Relaxed crystal structures

TmTe3 (Cmcm), relaxed in rev-vdW-DF2:
{"group": "Cmcm", "cell": {"a": 4.3, "b": 25.382, "c": 4.3}, "sites": [["Tm", "4c", 0, 0.1703, 0.25], ["Te", "4c", 0, 0.2938, 0.25], ["Te", "4c", 0, 0.573, 0.25], ["Te", "4c", 0, 0.9272, 0.25]]}

Te3I (R-3m), relaxed in rev-vdW-DF2:
{"group": "R-3m", "cell": {"a": 4.709, "c": 42.925}, "sites": [["Te", "6c", 0, 0, 0.3147], ["Te", "6c", 0, 0, 0.0588], ["Te", "6c", 0, 0, 0.427], ["I", "6c", 0, 0, 0.196]]}

Te3I (C2/m), relaxed in rev-vdW-DF2:
{"group": "C2/m", "cell": {"a": 8.701, "b": 4.181, "c": 16.255, "beta": 108.48}, "sites": [["Te", "4i", 0.8919, 0, 0.0521], ["Te", "4i", 0.6679, 0, 0.1764], ["Te", "4i", 0.3868, 0, 0.2816], ["I", "4i", 0.113, 0, 0.409]]}

Te2I (C2/m), relaxed in rev-vdW-DF2:
{"group": "C2/m", "cell": {"a": 7.841, "b": 4.206, "c": 13.562, "beta": 99.15}, "sites": [["Te", "4i", 0.8893, 0, 0.0786], ["Te", "4i", 0.5425, 0, 0.2225], ["I", "4i", 0.1573, 0, 0.3848]]}

LaTe3 (P21/m), relaxed in rev-vdW-DF2:
{"group": "P2_1/m", "cell": {"a": 6.298, "b": 4.459, "c": 10.158, "beta": 98.83}, "sites": [["La", "2e", 0.28, 0.25, 0.6507], ["Te", "2e", 0.771, 0.25, 0.5827], ["Te", "2e", 0.4253, 0.25, 0.1719], ["Te", "2e", 0.8313, 0.25, 0.106]]}

InTe3 (P-3m1), relaxed in rev-vdW-DF2:
{"group": "P-3m1", "cell": {"a": 4.392, "c": 17.095}, "sites": [["In", "2c", 0, 0, 0.3314], ["Te", "2d", "1/3", "2/3", 0.0525], ["Te", "2c", 0, 0, 0.1689], ["Te", "2d", "2/3", "1/3", 0.4114]]}

Te3I (P4/nmm), relaxed in rev-vdW-DF2:
{"group": "P4/nmm", "origin": 2, "cell": {"a": 4.387, "c": 14.719}, "sites": [["Te", "2c", 0.25, 0.25, 0.7622], ["Te", "2c", 0.25, 0.25, 0.0053], ["Te", "2c", 0.25, 0.25, 0.219], ["I", "2c", 0.25, 0.25, 0.4178]]}

Te3I (R-3m), relaxed in r2SCAN+rVV10:
{"group": "R-3m", "cell": {"a": 4.679, "c": 43.583}, "sites": [["Te", "6c", 0, 0, 0.3149], ["Te", "6c", 0, 0, 0.0582], ["Te", "6c", 0, 0, 0.4259], ["I", "6c", 0, 0, 0.1975]]}
